Relaxed structures from a DFT study of OCHNCHC(O)O adsorbed on Cu(111)

They can include metastable forms and reference structures, such as a clean host or a free molecule. Learned potentials proposed many of the starting structures, and made any amorphous part.

A slab (C3Cu64H2NO3), relaxed in rev-vdW-DF2 with the first 32 atoms held:
73
Lattice="10.2041 0 0 -5.102 8.837 0 0 0 22.5" pbc="T T F"
Cu 1.276 0.736 6
Cu 3.826 0.736 6
Cu 6.378 0.736 6
Cu 8.929 0.736 6
Cu 0 2.946 6
Cu 2.551 2.946 6
Cu 5.102 2.946 6
Cu 7.653 2.946 6
Cu -1.276 5.155 6
Cu 1.275 5.155 6
Cu 3.826 5.155 6
Cu 6.378 5.155 6
Cu -2.551 7.364 6
Cu 0 7.364 6
Cu 2.551 7.364 6
Cu 5.102 7.364 6
Cu 0 0 8.083
Cu 2.551 0 8.083
Cu 5.102 0 8.083
Cu 7.653 0 8.083
Cu -1.276 2.209 8.083
Cu 1.275 2.209 8.083
Cu 3.826 2.209 8.083
Cu 6.378 2.209 8.083
Cu -2.551 4.418 8.083
Cu 0 4.418 8.083
Cu 2.551 4.418 8.083
Cu 5.102 4.418 8.083
Cu -3.827 6.628 8.083
Cu -1.276 6.628 8.083
Cu 1.276 6.628 8.083
Cu 3.826 6.628 8.083
Cu 2.52 1.488 10.135
Cu -1.282 3.695 10.114
Cu 1.26 3.699 10.135
Cu 6.361 3.681 10.133
Cu -0.023 5.906 10.123
Cu -3.856 8.112 10.139
Cu -1.303 8.114 10.132
Cu 1.242 8.129 10.143
Cu -0.051 1.476 10.185
Cu 5.079 1.505 10.174
Cu 7.626 1.48 10.202
Cu 3.815 3.707 10.181
Cu -2.598 5.889 10.163
Cu 2.553 5.897 10.173
Cu 5.067 5.887 10.18
Cu 3.795 8.136 10.182
Cu 7.755 3.037 12.135
Cu 1.268 0.735 12.206
Cu 3.748 0.734 12.177
Cu 6.267 0.661 12.217
Cu 2.511 2.946 12.185
Cu 0.037 2.977 12.193
Cu 5.056 2.962 12.225
Cu -1.273 5.195 12.189
Cu 1.222 5.175 12.191
Cu 6.348 5.178 12.224
Cu -0.068 7.346 12.179
Cu -2.59 7.371 12.198
Cu 2.499 7.379 12.185
Cu 5.085 7.379 12.189
Cu 8.955 0.72 12.363
Cu 3.722 5.202 12.363
N 5.907 3.895 13.845
O 6.317 1.157 14.123
C 7.211 3.36 14.123
O 8.573 1.401 14.239
C 7.376 1.893 14.204
O 4.008 5.029 14.404
H 7.901 3.976 14.709
C 5.076 4.456 14.738
H 5.351 4.407 15.808

A slab (C3Cu64H2NO3), relaxed in rev-vdW-DF2 with the first 32 atoms held:
73
Lattice="10.2041 0 0 -5.102 8.837 0 0 0 22.5" pbc="T T F"
Cu 1.276 0.736 6
Cu 3.826 0.736 6
Cu 6.378 0.736 6
Cu 8.929 0.736 6
Cu 0 2.946 6
Cu 2.551 2.946 6
Cu 5.102 2.946 6
Cu 7.653 2.946 6
Cu -1.276 5.155 6
Cu 1.275 5.155 6
Cu 3.826 5.155 6
Cu 6.378 5.155 6
Cu -2.551 7.364 6
Cu 0 7.364 6
Cu 2.551 7.364 6
Cu 5.102 7.364 6
Cu 0 0 8.083
Cu 2.551 0 8.083
Cu 5.102 0 8.083
Cu 7.653 0 8.083
Cu -1.276 2.209 8.083
Cu 1.275 2.209 8.083
Cu 3.826 2.209 8.083
Cu 6.378 2.209 8.083
Cu -2.551 4.418 8.083
Cu 0 4.418 8.083
Cu 2.551 4.418 8.083
Cu 5.102 4.418 8.083
Cu -3.827 6.628 8.083
Cu -1.276 6.628 8.083
Cu 1.276 6.628 8.083
Cu 3.826 6.628 8.083
Cu 5.086 1.48 10.12
Cu 1.242 3.689 10.142
Cu 3.802 3.687 10.127
Cu 6.351 3.7 10.141
Cu 2.514 5.905 10.133
Cu 5.077 5.905 10.144
Cu -1.285 8.116 10.112
Cu 1.268 8.117 10.13
Cu -0.033 1.476 10.183
Cu 2.506 1.474 10.163
Cu 7.666 1.475 10.173
Cu -1.311 3.723 10.184
Cu -2.582 5.913 10.204
Cu -0.058 5.893 10.187
Cu -3.853 8.111 10.155
Cu 3.827 8.122 10.203
Cu -2.453 7.502 12.144
Cu 1.234 0.803 12.231
Cu 3.852 0.784 12.184
Cu 6.35 0.751 12.189
Cu 5.041 2.918 12.175
Cu 7.611 2.946 12.192
Cu -0.038 2.993 12.197
Cu 2.511 2.97 12.19
Cu 6.27 5.041 12.196
Cu 3.726 5.128 12.158
Cu 1.237 5.165 12.211
Cu 5.063 7.305 12.216
Cu 0.039 7.397 12.177
Cu 2.517 7.357 12.192
Cu 8.87 0.764 12.379
Cu -1.316 5.171 12.39
O 6.059 6.154 13.849
N 1.152 0.056 14.022
C -2.941 6.622 14.149
O -1.918 5.843 14.247
C -2.806 8.066 14.216
O 9.142 0.504 14.384
H -1.932 8.486 14.721
C 0.049 0.027 14.761
H 5.208 8.398 15.762

A slab (C3Cu64H2NO3), relaxed in rev-vdW-DF2 with the first 32 atoms held:
73
Lattice="10.2041 0 0 -5.102 8.837 0 0 0 22.5" pbc="T T F"
Cu 1.276 0.736 6
Cu 3.826 0.736 6
Cu 6.378 0.736 6
Cu 8.929 0.736 6
Cu 0 2.946 6
Cu 2.551 2.946 6
Cu 5.102 2.946 6
Cu 7.653 2.946 6
Cu -1.276 5.155 6
Cu 1.275 5.155 6
Cu 3.826 5.155 6
Cu 6.378 5.155 6
Cu -2.551 7.364 6
Cu 0 7.364 6
Cu 2.551 7.364 6
Cu 5.102 7.364 6
Cu 0 0 8.083
Cu 2.551 0 8.083
Cu 5.102 0 8.083
Cu 7.653 0 8.083
Cu -1.276 2.209 8.083
Cu 1.275 2.209 8.083
Cu 3.826 2.209 8.083
Cu 6.378 2.209 8.083
Cu -2.551 4.418 8.083
Cu 0 4.418 8.083
Cu 2.551 4.418 8.083
Cu 5.102 4.418 8.083
Cu -3.827 6.628 8.083
Cu -1.276 6.628 8.083
Cu 1.276 6.628 8.083
Cu 3.826 6.628 8.083
Cu -0.021 1.489 10.129
Cu 7.631 1.488 10.131
Cu 3.805 3.696 10.141
Cu 6.359 3.69 10.135
Cu 2.524 5.908 10.145
Cu 5.09 5.911 10.137
Cu 3.797 8.116 10.137
Cu 2.544 1.474 10.158
Cu 5.06 1.476 10.169
Cu -1.305 3.715 10.163
Cu 1.243 3.717 10.158
Cu -2.561 5.909 10.162
Cu -0.045 5.904 10.191
Cu -3.823 8.106 10.151
Cu -1.278 8.118 10.202
Cu 1.235 8.098 10.17
Cu 1.216 0.772 12.181
Cu 6.372 0.774 12.177
Cu 8.902 0.758 12.199
Cu -0.039 2.933 12.187
Cu 7.601 2.927 12.2
Cu 2.52 2.983 12.176
Cu 5.08 2.987 12.191
Cu 1.294 5.135 12.208
Cu 6.318 5.15 12.184
Cu 3.826 5.177 12.184
Cu -2.616 7.404 12.22
Cu 2.578 7.416 12.195
Cu 5.073 7.386 12.184
Cu 3.789 0.839 12.31
Cu -1.385 5.071 12.306
Cu 0.004 7.41 12.276
O 0.951 6.244 13.831
N -1.616 7.245 13.885
C -1.377 5.863 14.227
O 3.753 0.633 14.335
C 0.042 5.548 14.578
C -1.35 8.267 14.708
H -2.119 5.406 14.892
O 0.364 4.731 15.421
H -1.113 8.034 15.763

A slab (C3Cu64H2NO3), relaxed in rev-vdW-DF2 with the first 32 atoms held:
73
Lattice="10.2041 0 0 -5.102 8.837 0 0 0 22.5" pbc="T T F"
Cu 1.276 0.736 6
Cu 3.826 0.736 6
Cu 6.378 0.736 6
Cu 8.929 0.736 6
Cu 0 2.946 6
Cu 2.551 2.946 6
Cu 5.102 2.946 6
Cu 7.653 2.946 6
Cu -1.276 5.155 6
Cu 1.275 5.155 6
Cu 3.826 5.155 6
Cu 6.378 5.155 6
Cu -2.551 7.364 6
Cu 0 7.364 6
Cu 2.551 7.364 6
Cu 5.102 7.364 6
Cu 0 0 8.083
Cu 2.551 0 8.083
Cu 5.102 0 8.083
Cu 7.653 0 8.083
Cu -1.276 2.209 8.083
Cu 1.275 2.209 8.083
Cu 3.826 2.209 8.083
Cu 6.378 2.209 8.083
Cu -2.551 4.418 8.083
Cu 0 4.418 8.083
Cu 2.551 4.418 8.083
Cu 5.102 4.418 8.083
Cu -3.827 6.628 8.083
Cu -1.276 6.628 8.083
Cu 1.276 6.628 8.083
Cu 3.826 6.628 8.083
Cu -0.026 1.477 10.127
Cu 2.532 1.47 10.149
Cu 7.636 1.493 10.129
Cu 1.243 3.695 10.132
Cu 3.806 3.701 10.14
Cu 6.366 3.699 10.134
Cu 5.086 5.908 10.138
Cu 5.056 1.48 10.168
Cu -1.299 3.723 10.163
Cu -2.547 5.918 10.178
Cu -0.016 5.908 10.186
Cu 2.516 5.911 10.179
Cu -3.832 8.091 10.166
Cu -1.303 8.129 10.16
Cu 1.26 8.117 10.152
Cu 3.774 8.1 10.181
Cu -0.037 7.514 12.131
Cu 1.21 0.755 12.182
Cu 6.38 0.833 12.161
Cu 8.893 0.754 12.2
Cu -0.043 2.907 12.182
Cu 2.54 2.95 12.155
Cu 5.097 3.004 12.193
Cu 7.626 2.969 12.195
Cu 1.315 5.037 12.199
Cu 3.838 5.171 12.195
Cu 6.347 5.167 12.182
Cu 5.068 7.377 12.199
Cu 3.773 0.858 12.305
Cu -1.293 5.12 12.294
Cu -2.6 7.403 12.283
Cu 2.535 7.386 12.323
O 1.151 7.184 13.894
N -1.532 7.291 13.941
C -0.914 6.008 14.165
C 0.573 6.025 14.179
O 3.687 0.704 14.345
O 1.244 4.957 14.318
C -1.267 8.347 14.718
H -1.399 5.315 14.864
H -0.898 8.151 15.742

A slab (C3Cu64H2NO3), relaxed in rev-vdW-DF2 with the first 32 atoms held:
73
Lattice="10.2041 0 0 -5.102 8.837 0 0 0 22.5" pbc="T T F"
Cu 1.276 0.736 6
Cu 3.826 0.736 6
Cu 6.378 0.736 6
Cu 8.929 0.736 6
Cu 0 2.946 6
Cu 2.551 2.946 6
Cu 5.102 2.946 6
Cu 7.653 2.946 6
Cu -1.276 5.155 6
Cu 1.275 5.155 6
Cu 3.826 5.155 6
Cu 6.378 5.155 6
Cu -2.551 7.364 6
Cu 0 7.364 6
Cu 2.551 7.364 6
Cu 5.102 7.364 6
Cu 0 0 8.083
Cu 2.551 0 8.083
Cu 5.102 0 8.083
Cu 7.653 0 8.083
Cu -1.276 2.209 8.083
Cu 1.275 2.209 8.083
Cu 3.826 2.209 8.083
Cu 6.378 2.209 8.083
Cu -2.551 4.418 8.083
Cu 0 4.418 8.083
Cu 2.551 4.418 8.083
Cu 5.102 4.418 8.083
Cu -3.827 6.628 8.083
Cu -1.276 6.628 8.083
Cu 1.276 6.628 8.083
Cu 3.826 6.628 8.083
Cu -0.026 1.481 10.14
Cu -1.303 3.704 10.132
Cu 1.269 3.7 10.149
Cu -0.016 5.912 10.127
Cu -3.847 8.102 10.134
Cu -1.301 8.105 10.128
Cu 3.804 8.106 10.138
Cu 2.522 1.509 10.168
Cu 5.081 1.479 10.153
Cu 7.62 1.493 10.178
Cu 3.788 3.692 10.161
Cu 6.356 3.687 10.185
Cu -2.598 5.892 10.162
Cu 2.557 5.901 10.166
Cu 5.082 5.874 10.178
Cu 1.251 8.146 10.181
Cu 4.953 2.904 12.134
Cu 1.223 0.711 12.193
Cu 3.745 0.686 12.161
Cu 8.921 0.718 12.195
Cu -0.009 2.953 12.156
Cu 7.775 2.971 12.198
Cu -1.262 5.211 12.182
Cu 1.227 5.202 12.182
Cu -2.584 7.376 12.195
Cu -0.032 7.386 12.2
Cu 2.524 7.388 12.199
Cu 5.077 7.385 12.182
Cu 6.351 0.739 12.323
Cu 2.42 2.931 12.305
Cu 3.769 5.179 12.283
Cu 6.402 5.187 12.294
O 5.84 2.035 13.895
N 4.405 4.302 13.936
C 6.555 3.116 14.18
C 5.825 4.412 14.162
O 2.515 3.078 14.346
O 7.815 3.069 14.322
C 3.622 3.549 14.718
H 6.178 5.179 14.863
H 3.974 3.334 15.745
